Relaxed structures from a DFT study of interstitial H near the interface of amorphous SiO2 on amorphous InGaZnO4

They can include metastable forms and reference structures, such as a clean host or a free molecule. Learned potentials proposed many of the starting structures, and made any amorphous part.

A periodic cell (Ga20HIn20O150Si35Zn20, charge +1), relaxed in HSE06:
246
Lattice="11 0 0 0 11 0 0 0 26.3236" pbc="T T T"
O 6.861 4.58 0.002
Si 9.3 10.109 0.106
O 7.61 9.989 0.192
O 6.702 1.929 0.442
O 9.736 0.572 0.472
O 1.539 7.521 0.528
Zn 8.838 2.187 0.583
O 4.635 3.794 0.569
Zn 0.414 5.832 0.58
Ga 6.258 0.183 0.713
O 2.165 2.549 0.705
O 2.149 10.485 0.814
In 5.369 5.828 0.905
O 9.508 6.081 0.99
O 6.611 7.49 1.12
O 9.976 9.059 1.174
In 8.576 7.626 1.861
Ga 0.894 8.723 1.917
Zn 2.979 3.913 1.967
In 1.902 1.048 2.16
O 9.032 3.284 2.17
O 1.032 4.776 2.203
O 5.995 10.814 2.477
O 4.299 5.452 2.685
Zn 4.568 9.421 2.734
Ga 10.668 3.653 2.865
O 2.683 8.498 2.871
O 10.949 7.509 3.114
O 0.71 10.267 3.108
O 0.404 2.024 3.237
O 5.953 2.885 3.225
Zn 7.813 2.546 3.411
O 3.082 2.571 3.435
O 3.467 10.974 3.365
O 8.114 8.573 3.65
Ga 5.517 4.559 3.818
Zn 3.637 7.022 3.756
Zn 7.366 10.329 3.826
Zn 0.78 5.927 3.91
In 4.987 1.243 4.016
O 6.987 5.649 3.963
O 8.49 0.901 4.209
Ga 2.198 9.893 4.168
O 5.095 8.265 4.303
In 10.568 0.6 4.481
O 10.357 4.528 4.533
In 9.907 8.217 4.767
Zn 6.806 7.432 4.879
O 2.389 6.19 4.976
Ga 2.482 2.231 5.155
O 6.155 10.948 5.271
O 1.627 0.604 5.379
In 8.424 4.975 5.366
O 4.723 4.608 5.484
O 7.29 3.219 5.638
O 10.32 9.946 5.705
O 2.509 9.101 5.76
O 4.163 1.868 5.892
O 8.58 6.986 5.853
Zn 5.043 9.362 5.991
O 0.149 7.121 6.12
O 10.11 1.889 6.208
In 7.831 1.261 6.32
O 1.828 3.591 6.264
Ga 3.114 5.001 6.33
Zn 10.861 3.708 6.49
Ga 1.866 7.556 6.479
Ga 5.636 3.591 6.764
H 10.529 1.352 6.933
O 6.214 7.982 6.971
O 9.428 4.859 7.316
In 1.859 10.59 7.276
O 2.923 6.439 7.468
Ga 9.95 6.734 7.492
Ga 4.451 0.99 7.611
O 6.059 1.896 7.588
Zn 9.918 9.989 7.625
O 4.227 10.171 7.564
O 8.011 10.63 7.569
O 6.554 4.957 7.73
O 3.935 3.933 7.909
Ga 7.467 8.91 7.92
O 0.075 0.382 8.198
O 2.712 1.272 8.216
O 9.183 8.246 8.262
O 1.516 8.79 8.297
O 8.464 2.276 8.413
Zn 5.718 6.665 8.432
Ga 2.357 3.031 8.495
Ga 7.943 4.064 8.61
O 0.523 3.339 8.745
O 0.32 6.306 8.787
Zn 10.172 1.761 9.247
Ga 6.785 1.484 9.342
In 2.299 7.013 9.41
O 4.354 7.647 9.509
Ga 10.785 4.808 9.624
O 6.819 9.088 9.646
O 5.023 0.72 9.675
In 4.73 9.634 9.687
Zn 4.822 4.095 9.824
O 6.611 3.297 9.931
O 8.956 4.862 9.956
Zn 0.97 9.56 10.084
O 3.12 3.013 10.268
O 6.317 6.132 10.47
O 3.502 5.569 10.568
O 7.708 0.711 10.737
O 2.875 10.117 10.788
O 10.356 10.391 10.759
In 8.364 9.68 10.889
In 3.228 1.116 11.029
Ga 7.954 5.816 11.246
O 1.435 7.947 11.16
O 9.854 2.345 11.259
O 0.551 4.956 11.301
Ga 4.795 6.718 11.34
Zn 2.397 4.293 11.534
O 9.026 7.234 11.689
In 7.767 2.585 11.773
Ga 10.698 0.798 11.963
O 1.35 1.558 12.015
O 4.766 8.448 12.096
O 5.761 2.432 12.352
In 0.181 6.848 12.405
Zn 10.601 3.769 12.524
O 7.667 4.545 12.557
In 2.746 8.877 12.787
O 7.609 9.456 12.8
O 3.655 1.098 13.103
O 4.605 5.66 13.078
O 2.234 6.82 13.421
O 9.952 10.93 13.428
O 2.49 4.144 13.464
Zn 8.54 7.869 13.532
Ga 5.784 9.153 13.543
Si 5.171 1.495 13.562
O 10.285 5.407 13.637
O 5.969 0.082 13.686
Zn 7.933 0.127 13.832
O 10.439 8.303 13.75
O 1.385 10.077 13.773
O 8.291 2.033 13.924
In 6.017 4.183 13.882
Si 3.168 5.586 13.92
In 1.982 2.068 14.022
O 10.876 2.598 14.03
Si 10.871 9.789 14.202
O 6.714 7.748 14.419
O 4.119 9.189 14.541
O 5.189 2.511 14.787
Si 9.513 2.491 14.916
Si 9.8 5.389 15.179
O 8.696 6.577 15.396
O 9.137 3.953 15.497
O 6.393 5.277 15.503
O 3.465 5.606 15.501
Si 7.054 6.694 15.627
O 10.377 9.957 15.745
O 2.107 1.978 15.99
O 9.785 1.491 16.144
O 0.069 5.631 16.126
Si 4.093 9.674 16.105
O 5.4 10.602 16.289
O 7.912 10.788 16.437
O 2.772 10.488 16.521
Si 9.523 10.982 16.655
Si 3.621 5.101 17.038
O 4.405 3.714 17.087
O 6.707 7.355 17.052
O 4.289 8.443 17.111
Si 2.483 0.968 17.16
Si 6.532 0.184 17.255
O 6.324 1.775 17.435
O 2.119 4.963 17.642
Si 0.597 5.508 17.636
Si 5.32 7.473 17.885
O 3.795 1.395 18.023
Si 4.966 2.507 17.972
O 4.499 6.094 17.971
O 1.274 0.885 18.226
O 9.912 10.773 18.191
O 0.562 7.004 18.258
O 10.607 4.553 18.492
O 6.515 10.502 18.716
Si 10.921 0.71 19.057
O 10.098 2.082 19.269
O 5.793 8.057 19.327
O 5.34 3.073 19.447
O 2.593 8.115 19.574
Si 1.149 7.394 19.698
Si 10.346 3.588 19.761
Si 5.895 9.588 19.89
O 4.361 9.947 20.28
O 0.251 0.042 20.477
O 3.115 4.012 20.461
O 1.341 6.038 20.542
O 0.168 8.41 20.481
O 0.647 3.534 20.702
Si 4.694 3.845 20.691
O 9.104 4.113 20.682
Si 3.333 8.833 20.828
O 5.263 5.353 20.877
Si 1.767 4.597 21.096
O 6.731 9.788 21.245
Si 0.613 9.728 21.325
O 4.047 7.668 21.713
O 2.191 9.601 21.673
O 4.951 3.013 22.05
Si 5.008 6.42 22.062
Si 8.81 3.987 22.267
O 6.468 6.979 22.419
O 7.529 3.057 22.537
O 1.903 4.771 22.689
O 10.851 9.795 22.727
Si 6.774 10.382 22.766
O 6.091 0.843 22.876
O 8.895 8.055 22.86
Si 6.109 2.439 23.006
O 10.142 3.452 23.004
O 8.528 5.433 22.998
O 8.356 10.624 23.066
Si 7.843 6.899 23.214
O 4.356 5.604 23.331
Si 9.443 9.491 23.407
O 6.123 9.382 23.83
Si 2.908 5.101 23.89
O 5.782 2.886 24.534
Si 10.55 3.48 24.57
O 2.347 6.376 24.737
O 0.721 2.4 24.825
O 2.96 3.734 24.773
O 7.562 6.931 24.823
O 9.684 9.469 24.997
O 2.966 0.959 25.098
O 2.809 9.12 25.073
O 10.868 4.969 25.173
O 9.12 3.209 25.325
Si 2.236 2.408 25.409
In 8.682 5.295 25.635
In 6.172 8.474 25.616
Si 2.732 7.614 25.707
Si 3.152 10.517 25.867
Si 5.939 3.24 26.099
O 4.283 7.32 26.191
O 4.757 10.344 26.315

A periodic cell (Ga20HIn20O150Si35Zn20, charge +1), relaxed in HSE06:
246
Lattice="11 0 0 0 11 0 0 0 26.3236" pbc="T T T"
O 6.87 4.555 0.026
Si 9.299 10.071 0.088
O 7.609 9.985 0.182
O 9.774 0.535 0.401
O 6.693 1.91 0.426
Zn 8.851 2.133 0.469
O 4.621 3.786 0.538
Zn 0.428 5.819 0.536
O 1.549 7.507 0.533
O 2.114 2.506 0.642
Ga 6.242 0.162 0.692
O 2.123 10.44 0.779
In 5.396 5.816 0.92
O 9.526 6.056 0.987
O 6.656 7.464 1.113
O 9.972 9.044 1.174
Zn 2.982 3.888 1.875
In 8.61 7.596 1.896
Ga 0.895 8.728 1.913
In 1.869 1.018 2.109
O 9.088 3.199 2.066
O 1.06 4.755 2.141
O 5.984 10.816 2.463
O 4.326 5.439 2.681
Zn 4.541 9.428 2.738
Ga 10.679 3.645 2.815
O 2.648 8.501 2.894
O 10.928 7.51 3.101
O 0.692 10.293 3.084
O 5.993 2.909 3.213
O 0.473 2.06 3.309
O 3.113 2.54 3.305
Zn 7.83 2.491 3.268
O 3.437 10.964 3.339
Zn 3.651 7.013 3.696
O 8.107 8.578 3.669
Ga 5.538 4.566 3.844
Zn 0.764 5.898 3.848
In 4.958 1.269 3.926
Zn 7.331 10.328 3.852
O 7.011 5.651 3.962
O 8.47 0.91 4.197
Ga 2.162 9.925 4.188
O 5.093 8.262 4.283
O 10.31 4.58 4.403
In 10.544 0.621 4.497
In 9.901 8.195 4.774
O 2.382 6.199 4.914
Zn 6.805 7.412 4.895
Ga 2.377 2.26 4.991
In 8.468 4.947 5.343
O 6.09 10.996 5.251
O 1.613 0.599 5.363
O 4.72 4.651 5.498
O 4.08 1.917 5.748
O 7.231 3.268 5.712
O 10.411 9.92 5.682
O 2.492 9.126 5.789
O 8.586 6.966 5.87
O 1.762 3.644 6.039
Zn 5.027 9.346 5.968
O 10.071 1.896 6.217
O 0.143 7.138 6.15
In 7.786 1.312 6.325
Ga 3.072 4.956 6.321
Ga 1.901 7.49 6.303
Zn 10.903 3.625 6.716
Ga 5.62 3.644 6.799
O 6.193 7.959 6.941
H 10.421 1.351 6.995
Ga 4.357 0.981 7.325
O 9.413 4.848 7.33
In 1.712 10.614 7.287
O 2.867 6.435 7.433
O 8.007 10.585 7.426
Ga 9.94 6.731 7.513
O 5.913 1.895 7.62
Zn 9.897 9.928 7.563
O 4.305 10.184 7.563
O 6.501 4.965 7.829
O 3.881 3.932 7.888
Ga 7.433 8.912 7.886
O 10.917 0.423 8.175
O 2.717 1.25 8.165
O 8.354 2.267 8.343
O 9.143 8.242 8.276
Zn 5.695 6.701 8.447
O 1.494 8.912 8.433
Ga 2.408 2.987 8.607
Ga 7.949 4.06 8.605
O 0.643 3.472 8.657
O 0.256 6.355 8.855
Zn 9.667 1.258 9.447
Ga 6.627 1.504 9.364
In 2.248 7.068 9.368
O 4.318 7.671 9.51
Ga 10.8 4.792 9.637
O 6.797 9.084 9.613
In 4.69 9.659 9.675
Zn 4.835 4.162 9.826
O 5.043 0.67 9.943
O 6.593 3.293 9.976
O 8.958 4.822 9.979
Zn 0.99 9.613 10.193
O 3.178 2.991 10.332
O 7.878 0.717 10.519
O 6.292 6.135 10.48
O 3.478 5.586 10.555
O 10.343 10.472 10.777
In 8.368 9.58 10.864
O 2.87 10.124 10.9
In 3.309 1.111 11.166
Ga 7.941 5.816 11.233
O 1.431 7.943 11.195
O 9.834 2.335 11.348
O 0.548 4.935 11.325
Ga 4.767 6.73 11.341
Zn 2.404 4.303 11.547
O 8.991 7.27 11.655
In 7.767 2.579 11.775
Ga 10.733 0.831 12.061
O 1.389 1.57 12.089
O 4.775 8.432 12.131
O 5.801 2.355 12.383
In 0.202 6.834 12.425
Zn 10.583 3.773 12.556
O 7.657 4.552 12.555
In 2.756 8.872 12.814
O 7.604 9.483 12.772
O 4.606 5.649 13.082
O 3.684 1.106 13.239
O 2.496 4.147 13.486
O 2.239 6.813 13.451
Zn 8.536 7.886 13.517
O 9.967 10.915 13.479
Si 5.219 1.486 13.644
O 10.245 5.419 13.639
Ga 5.79 9.152 13.565
O 6 0.065 13.778
O 10.426 8.288 13.759
O 1.388 10.042 13.822
Zn 7.962 0.114 13.866
O 8.301 2.027 13.947
In 6.046 4.209 13.901
Si 3.18 5.584 13.941
In 1.996 2.105 14.089
O 10.882 2.6 14.065
Si 10.876 9.761 14.244
O 6.763 7.777 14.442
O 4.131 9.177 14.572
O 5.273 2.542 14.832
Si 9.515 2.484 14.946
Si 9.803 5.39 15.197
O 9.143 3.951 15.521
O 6.398 5.314 15.519
O 3.49 5.599 15.518
O 8.718 6.58 15.458
Si 7.08 6.718 15.658
O 10.372 9.921 15.784
O 2.102 1.994 16.055
O 0.106 5.619 16.103
Si 4.093 9.668 16.133
O 9.791 1.472 16.164
O 5.396 10.595 16.335
O 2.774 10.491 16.537
O 7.915 10.774 16.465
Si 9.526 10.964 16.683
O 4.412 3.703 17.106
Si 3.642 5.097 17.055
O 6.712 7.387 17.074
O 4.278 8.435 17.14
Si 2.49 0.961 17.201
Si 6.539 0.174 17.287
O 6.336 1.766 17.463
Si 0.615 5.511 17.623
O 2.136 4.972 17.654
Si 5.323 7.475 17.907
Si 4.977 2.499 17.994
O 4.525 6.083 17.988
O 3.808 1.385 18.055
O 0.566 7.01 18.24
O 9.917 10.759 18.218
O 1.292 0.852 18.274
O 10.613 4.555 18.462
O 6.529 10.495 18.749
Si 10.921 0.703 19.081
O 10.105 2.084 19.248
O 5.791 8.051 19.353
O 5.347 3.071 19.465
O 2.59 8.127 19.567
Si 10.345 3.593 19.73
Si 1.146 7.405 19.683
Si 5.899 9.582 19.916
O 4.364 9.944 20.303
O 0.223 0.055 20.517
O 3.111 4.022 20.463
O 1.336 6.051 20.53
O 0.163 8.423 20.462
O 9.088 4.114 20.629
O 0.642 3.548 20.677
Si 4.688 3.843 20.701
Si 3.325 8.832 20.831
O 5.266 5.346 20.887
Si 1.758 4.609 21.086
Si 0.603 9.726 21.332
O 6.735 9.777 21.27
O 4.018 7.653 21.714
O 2.182 9.604 21.672
O 4.93 3 22.056
Si 4.99 6.415 22.065
Si 8.79 3.982 22.212
O 6.437 6.994 22.431
O 7.518 3.041 22.483
O 1.883 4.784 22.681
O 10.848 9.762 22.739
O 8.875 8.04 22.828
Si 6.776 10.375 22.787
O 6.092 0.836 22.887
O 10.131 3.457 22.94
O 8.501 5.423 22.935
Si 6.108 2.433 22.993
O 8.36 10.613 23.09
Si 7.83 6.881 23.191
O 4.343 5.588 23.328
Si 9.433 9.458 23.404
Si 2.901 5.068 23.884
O 6.12 9.382 23.854
O 5.804 2.899 24.52
Si 10.532 3.474 24.506
O 2.953 3.675 24.724
O 0.692 2.379 24.75
O 2.357 6.316 24.781
O 7.568 6.895 24.804
O 9.663 9.386 24.994
O 2.929 0.908 25.052
O 10.85 4.952 25.136
O 2.817 9.072 25.051
O 9.093 3.2 25.245
Si 2.201 2.36 25.35
In 8.682 5.278 25.64
In 6.197 8.443 25.619
Si 2.747 7.58 25.718
Si 3.137 10.479 25.84
Si 5.937 3.229 26.09
O 4.3 7.303 26.206
O 4.736 10.332 26.309

A periodic cell (Ga20HIn20O150Si35Zn20, charge -1), relaxed in HSE06:
246
Lattice="11 0 0 0 11 0 0 0 26.3236" pbc="T T T"
O 6.871 4.562 -0.001
Si 9.298 10.09 0.088
O 4.747 10.351 0.079
O 7.609 9.982 0.163
O 9.728 0.567 0.396
O 6.714 1.913 0.414
O 1.542 7.52 0.543
Zn 8.835 2.174 0.647
O 4.642 3.779 0.561
Zn 0.454 5.823 0.598
O 2.158 2.555 0.743
Ga 6.285 0.176 0.759
O 2.1 10.507 0.827
In 5.405 5.812 0.937
O 9.554 6.054 1.032
O 6.707 7.43 1.104
O 9.99 9.06 1.158
Zn 2.987 3.924 2.019
In 8.665 7.592 1.969
Ga 0.873 8.752 1.966
In 1.898 1.055 2.219
O 9.045 3.231 2.238
O 1.05 4.794 2.217
O 6.103 10.829 2.523
O 4.331 5.423 2.686
Zn 4.658 9.448 2.763
Ga 10.689 3.671 2.889
O 2.631 8.497 2.858
O 6.003 2.888 3.216
O 10.858 7.578 3.166
O 0.715 10.31 3.172
O 0.429 2.054 3.308
O 3.506 10.969 3.314
O 3.125 2.564 3.454
Zn 7.865 2.531 3.572
Zn 3.625 7.022 3.711
O 8.131 8.562 3.685
Ga 5.592 4.567 3.825
In 5.025 1.25 4.024
O 7.047 5.678 3.962
Zn 0.739 6.021 3.962
Zn 7.371 10.298 4.044
O 5.108 8.208 4.199
Ga 2.242 9.894 4.159
O 8.545 0.858 4.38
O 10.373 4.593 4.514
In 10.672 0.686 4.689
O 2.406 6.187 4.929
Zn 6.808 7.432 4.947
In 9.863 8.336 4.905
Ga 2.597 2.267 5.206
O 5.995 10.879 5.281
O 1.786 0.62 5.404
In 8.445 5.004 5.439
O 4.8 4.657 5.485
O 7.377 3.23 5.569
O 2.66 9.069 5.717
O 4.291 1.97 5.927
O 8.622 6.973 5.935
Zn 4.941 9.284 5.947
O 10.571 9.976 5.87
H 8.008 9.416 6.036
O 0.185 7.136 6.114
O 10.211 1.974 6.318
O 1.921 3.634 6.261
Zn 10.945 3.785 6.345
Ga 3.173 5.063 6.275
In 8.072 1.391 6.453
Ga 1.879 7.619 6.552
Ga 5.672 3.592 6.774
O 6.129 7.923 6.899
O 9.552 4.864 7.339
In 2.041 10.581 7.273
O 2.925 6.418 7.457
Ga 9.996 6.758 7.526
Ga 4.627 1.001 7.646
O 6.221 1.934 7.564
Ga 7.538 9.011 7.591
O 4.239 10.195 7.557
O 6.678 4.954 7.686
Zn 10.007 10.03 7.753
O 4.075 3.992 7.943
O 8.029 10.897 7.978
O 2.861 1.333 8.216
O 1.638 8.71 8.213
O 9.216 8.305 8.274
Zn 10.524 1.819 8.36
Zn 5.82 6.726 8.444
O 0.399 0.123 8.484
O 8.65 2.333 8.466
Ga 2.523 3.095 8.505
Ga 7.995 4.053 8.64
O 0.7 3.39 8.764
O 0.324 6.33 8.847
Ga 7.091 1.255 9.292
In 2.314 7 9.417
O 6.84 8.936 9.402
O 4.368 7.627 9.524
O 5.219 0.662 9.603
Ga 10.805 4.78 9.627
In 4.809 9.605 9.624
O 6.723 3.196 9.89
Zn 4.966 4.07 9.863
O 8.974 4.92 9.955
Zn 1.006 9.646 9.985
O 3.252 3.023 10.298
O 6.26 6.022 10.453
O 3.448 5.575 10.581
In 8.402 9.418 10.681
O 2.943 10.116 10.713
O 10.317 10.246 10.747
O 7.795 0.615 10.924
In 3.225 1.103 10.957
O 1.44 8.011 11.139
Ga 7.934 5.83 11.227
O 0.557 4.972 11.312
Ga 4.752 6.702 11.321
O 9.809 2.486 11.356
Zn 2.392 4.263 11.524
O 8.996 7.272 11.607
Ga 10.578 0.833 11.703
In 7.762 2.678 11.711
O 1.301 1.492 11.902
O 4.738 8.411 12.105
O 5.755 2.486 12.335
In 0.187 6.871 12.355
Zn 10.589 3.797 12.566
O 7.629 4.623 12.575
O 7.516 9.363 12.595
In 2.726 8.893 12.743
O 3.645 1.122 13.042
O 4.569 5.641 13.077
Zn 7.915 0.199 13.184
O 9.952 10.997 13.291
O 2.204 6.818 13.409
Si 5.164 1.51 13.517
O 2.446 4.122 13.457
Zn 8.524 7.931 13.483
Ga 5.783 9.171 13.498
O 5.964 0.09 13.588
O 10.253 5.462 13.625
O 10.411 8.355 13.657
O 1.381 10.108 13.759
In 1.892 1.967 13.925
O 8.24 2.03 13.867
In 6 4.184 13.884
Si 3.123 5.565 13.896
O 10.865 2.628 14.093
Si 10.829 9.859 14.085
O 6.755 7.832 14.457
O 4.114 9.214 14.518
O 5.192 2.491 14.773
Si 9.444 2.468 14.87
Si 9.76 5.373 15.16
O 9.057 3.949 15.436
O 8.695 6.58 15.437
O 6.346 5.341 15.477
O 3.413 5.605 15.487
Si 7.058 6.731 15.629
O 10.314 9.998 15.63
O 2.149 1.95 15.898
O 9.671 1.497 16.138
O 0.035 5.548 16.126
Si 4.09 9.685 16.078
O 5.381 10.628 16.282
O 2.761 10.472 16.529
O 7.889 10.7 16.593
Si 9.482 10.968 16.612
Si 3.605 5.101 17.011
Si 2.497 0.981 17.1
O 4.425 3.735 17.064
O 6.703 7.351 17.078
O 4.287 8.448 17.084
Si 6.504 0.18 17.279
O 6.336 1.784 17.435
O 2.111 4.927 17.641
Si 0.58 5.439 17.624
Si 4.972 2.516 17.939
Si 5.298 7.475 17.871
O 3.801 1.41 17.978
O 4.462 6.105 17.958
O 10.007 10.725 18.115
O 1.302 0.966 18.187
O 0.52 6.935 18.257
O 10.619 4.474 18.506
O 6.384 10.546 18.767
Si 10.964 0.675 19.001
O 10.1 2.01 19.292
O 5.737 8.06 19.329
O 5.317 3.071 19.43
O 2.54 8.056 19.586
Si 1.093 7.337 19.698
Si 10.357 3.515 19.775
Si 5.811 9.585 19.912
O 4.274 9.908 20.324
O 0.33 10.98 20.403
O 3.109 4.024 20.485
O 0.107 8.358 20.47
O 1.275 5.995 20.564
O 0.653 3.477 20.731
Si 4.689 3.827 20.687
O 9.11 4.035 20.686
Si 3.278 8.759 20.849
O 5.285 5.323 20.886
Si 1.748 4.569 21.124
Si 0.576 9.678 21.301
O 6.648 9.764 21.273
O 4.017 7.601 21.715
O 2.13 9.486 21.719
O 4.949 2.978 22.034
Si 5.006 6.379 22.074
Si 8.805 3.937 22.271
O 6.451 6.965 22.437
O 7.526 3.001 22.54
O 1.892 4.765 22.714
O 10.775 9.822 22.672
O 8.878 8.03 22.83
Si 6.708 10.346 22.797
O 6.041 0.815 22.909
O 8.516 5.404 22.934
Si 6.094 2.413 23.014
O 10.127 3.418 23.036
O 8.292 10.588 23.082
Si 7.845 6.859 23.201
O 4.358 5.556 23.335
Si 9.401 9.468 23.395
Si 2.904 5.091 23.915
O 6.066 9.348 23.866
O 5.773 2.893 24.527
Si 10.55 3.474 24.603
O 2.949 3.728 24.797
O 2.378 6.385 24.751
O 7.595 6.893 24.808
O 0.726 2.396 24.851
O 9.673 9.428 24.976
O 2.98 0.962 25.137
O 2.833 9.122 25.118
O 10.879 4.973 25.17
O 9.135 3.213 25.38
Si 2.237 2.404 25.454
In 8.698 5.296 25.697
Si 2.752 7.614 25.749
In 6.214 8.447 25.657
Si 3.152 10.522 25.927
Si 5.944 3.226 26.101
O 4.305 7.311 26.229

A periodic cell (Ga20HIn20O150Si35Zn20, charge -1), relaxed in HSE06:
246
Lattice="11 0 0 0 11 0 0 0 26.3236" pbc="T T T"
O 6.883 4.522 -0.001
O 7.627 9.927 0.135
Si 9.317 10.02 0.095
O 9.752 0.496 0.402
O 6.71 1.867 0.387
O 4.639 3.749 0.51
O 1.552 7.435 0.504
Zn 8.87 2.113 0.611
O 2.14 2.431 0.61
Zn 0.453 5.724 0.596
Ga 6.286 0.122 0.686
O 2.191 10.377 0.73
In 5.412 5.769 0.954
O 9.548 6.007 0.974
O 6.67 7.419 1.123
O 9.982 8.976 1.163
Zn 3.03 3.77 1.881
In 8.636 7.533 1.912
Ga 0.93 8.593 1.948
In 1.904 0.896 2.086
O 9.06 3.211 2.176
O 1.087 4.667 2.188
O 6.076 10.727 2.436
O 4.331 5.343 2.687
Zn 4.662 9.294 2.746
Ga 10.718 3.546 2.863
O 2.685 8.336 2.859
O 0.39 1.873 3.144
O 10.95 7.375 3.103
O 0.757 10.158 3.062
O 3.213 2.305 3.169
O 6.017 2.817 3.195
O 3.541 10.793 3.302
Zn 7.876 2.501 3.496
O 8.192 8.541 3.659
Ga 5.577 4.477 3.827
Zn 3.667 6.909 3.791
In 5.012 1.154 3.941
O 7.037 5.591 3.936
Zn 0.847 5.825 3.943
Zn 7.428 10.293 3.853
Ga 2.239 9.793 4.133
O 8.563 0.836 4.265
O 5.147 8.141 4.256
O 10.371 4.479 4.494
In 10.65 0.61 4.639
In 9.986 8.129 4.794
Ga 2.49 2.178 4.917
H 1.604 3.433 4.904
Zn 6.86 7.391 4.862
O 2.433 6.094 5.036
O 6.133 10.875 5.213
O 1.736 0.501 5.297
In 8.445 4.948 5.413
O 4.752 4.543 5.471
O 7.337 3.178 5.588
O 2.685 9.002 5.7
O 10.587 9.822 5.693
O 4.111 1.863 5.783
O 8.609 6.958 5.828
Zn 5.019 9.357 5.94
O 0.241 7.021 6.162
O 10.171 1.875 6.311
Zn 10.96 3.671 6.336
In 7.952 1.268 6.37
Ga 3.195 4.947 6.443
Ga 1.989 7.501 6.518
Ga 5.718 3.599 6.784
O 6.202 8.004 6.908
O 1.716 4.047 7.055
In 1.984 10.506 7.212
O 9.489 4.792 7.318
O 8.184 10.473 7.378
Ga 4.396 1.099 7.544
O 6.088 1.833 7.53
O 3.308 6.506 7.459
O 4.215 10.247 7.534
O 6.66 5.005 7.629
Ga 10.081 6.611 7.568
Zn 10.036 9.792 7.56
O 4.155 3.865 7.939
Ga 7.522 8.821 7.882
Zn 5.351 6.685 8.126
O 1.624 8.605 8.148
O 2.667 1.327 8.165
O 9.218 8.106 8.262
Zn 10.345 1.65 8.363
O 8.441 2.24 8.395
O 0.3 10.938 8.425
Ga 2.277 3.083 8.541
Ga 7.988 4.079 8.588
O 0.391 6.135 8.867
O 0.45 3.068 9.145
Ga 6.739 1.537 9.354
In 2.276 7.032 9.426
O 4.346 7.731 9.55
O 6.829 9.185 9.563
In 4.723 9.718 9.642
O 4.976 0.795 9.676
Ga 10.761 4.648 9.742
Zn 4.851 4.194 9.83
O 6.629 3.341 9.9
O 8.926 4.915 9.956
Zn 0.908 9.724 10
O 3.118 3.105 10.272
O 6.217 6.06 10.498
O 3.427 5.654 10.595
O 2.834 10.188 10.741
O 7.615 0.781 10.789
In 8.306 9.781 10.863
O 10.27 10.426 10.854
In 3.149 1.19 10.998
O 1.345 8.069 11.113
Ga 7.883 5.853 11.226
Ga 4.76 6.801 11.315
O 0.494 5.018 11.409
O 9.722 2.54 11.533
Zn 2.336 4.344 11.543
O 8.946 7.279 11.68
In 7.698 2.694 11.783
Ga 10.577 0.949 11.877
O 1.278 1.617 12.024
O 4.722 8.524 12.106
O 5.703 2.531 12.355
In 0.099 6.941 12.36
O 7.603 4.646 12.604
Zn 10.506 3.888 12.684
In 2.677 8.951 12.719
O 7.541 9.544 12.778
O 3.602 1.174 13.082
O 4.546 5.748 13.098
O 9.927 0.073 13.44
O 2.169 6.897 13.407
O 2.444 4.21 13.481
Zn 8.481 7.957 13.493
Ga 5.739 9.243 13.539
Si 5.11 1.583 13.555
O 5.919 0.176 13.704
Zn 7.904 0.245 13.732
O 10.194 5.55 13.697
O 10.366 8.415 13.709
O 1.359 10.134 13.78
In 5.952 4.278 13.889
Si 3.102 5.664 13.911
In 1.904 2.115 14.005
O 8.211 2.119 14.056
O 10.85 2.722 14.202
Si 10.824 9.896 14.162
O 6.702 7.842 14.432
O 4.081 9.245 14.544
O 5.114 2.598 14.783
Si 9.451 2.568 15.015
Si 9.738 5.478 15.238
O 6.335 5.379 15.515
O 3.397 5.676 15.506
O 8.659 6.669 15.513
O 9.077 4.045 15.585
Si 7.017 6.787 15.643
O 10.361 10.042 15.727
O 2.115 2.036 15.979
Si 4.051 9.713 16.1
O 0.045 5.687 16.151
O 9.709 1.561 16.253
O 5.38 10.604 16.32
O 2.744 10.541 16.528
O 7.898 10.77 16.526
Si 9.503 0.018 16.677
Si 3.593 5.141 17.02
Si 2.473 1.028 17.145
O 4.406 3.77 17.079
O 6.636 7.452 17.063
O 4.196 8.482 17.123
Si 6.511 0.2 17.275
O 6.316 1.8 17.405
Si 0.588 5.518 17.642
O 2.102 4.961 17.651
Si 4.967 2.546 17.936
Si 5.246 7.527 17.884
O 3.79 1.444 18.011
O 4.449 6.135 17.977
O 1.28 0.957 18.233
O 9.948 10.76 18.2
O 0.569 7.008 18.286
O 10.601 4.552 18.495
O 6.448 10.567 18.764
Si 10.938 0.712 19.058
O 10.088 2.066 19.3
O 5.721 8.097 19.334
O 5.36 3.091 19.416
O 2.602 8.124 19.613
Si 1.163 7.39 19.72
Si 10.344 3.58 19.755
Si 5.863 9.614 19.918
O 3.121 3.986 20.448
O 4.345 9.966 20.377
O 0.303 0.032 20.469
O 0.171 8.398 20.5
O 1.365 6.032 20.554
O 0.65 3.53 20.691
Si 4.702 3.827 20.671
O 9.103 4.109 20.67
O 5.26 5.337 20.867
Si 3.335 8.819 20.885
Si 1.779 4.579 21.088
Si 0.616 9.72 21.337
O 6.743 9.764 21.252
O 4.049 7.638 21.747
O 2.18 9.566 21.732
O 4.963 2.967 22.012
Si 5.015 6.384 22.07
Si 8.809 3.945 22.251
O 6.479 6.932 22.418
O 7.533 3.002 22.49
O 1.915 4.741 22.678
O 10.824 9.8 22.716
O 8.9 8.01 22.834
Si 6.767 10.332 22.784
O 6.085 0.797 22.883
Si 6.114 2.397 22.983
O 10.132 3.394 22.981
O 8.531 5.383 22.988
O 8.344 10.576 23.104
Si 7.855 6.852 23.214
O 4.377 5.535 23.319
Si 9.438 9.439 23.411
O 6.119 9.308 23.821
Si 2.935 5.011 23.884
O 5.806 2.875 24.497
Si 10.556 3.395 24.548
O 0.728 2.301 24.722
O 2.984 3.606 24.694
O 2.394 6.26 24.767
O 7.59 6.873 24.819
O 2.978 0.847 25
O 2.864 9.003 25.021
O 9.71 9.364 24.987
O 10.895 4.875 25.159
Si 2.237 2.288 25.33
O 9.136 3.126 25.318
In 8.708 5.222 25.643
In 6.198 8.413 25.632
Si 2.769 7.523 25.716
Si 3.194 10.42 25.799
Si 5.957 3.19 26.075
O 4.319 7.246 26.21
O 4.801 10.28 26.245
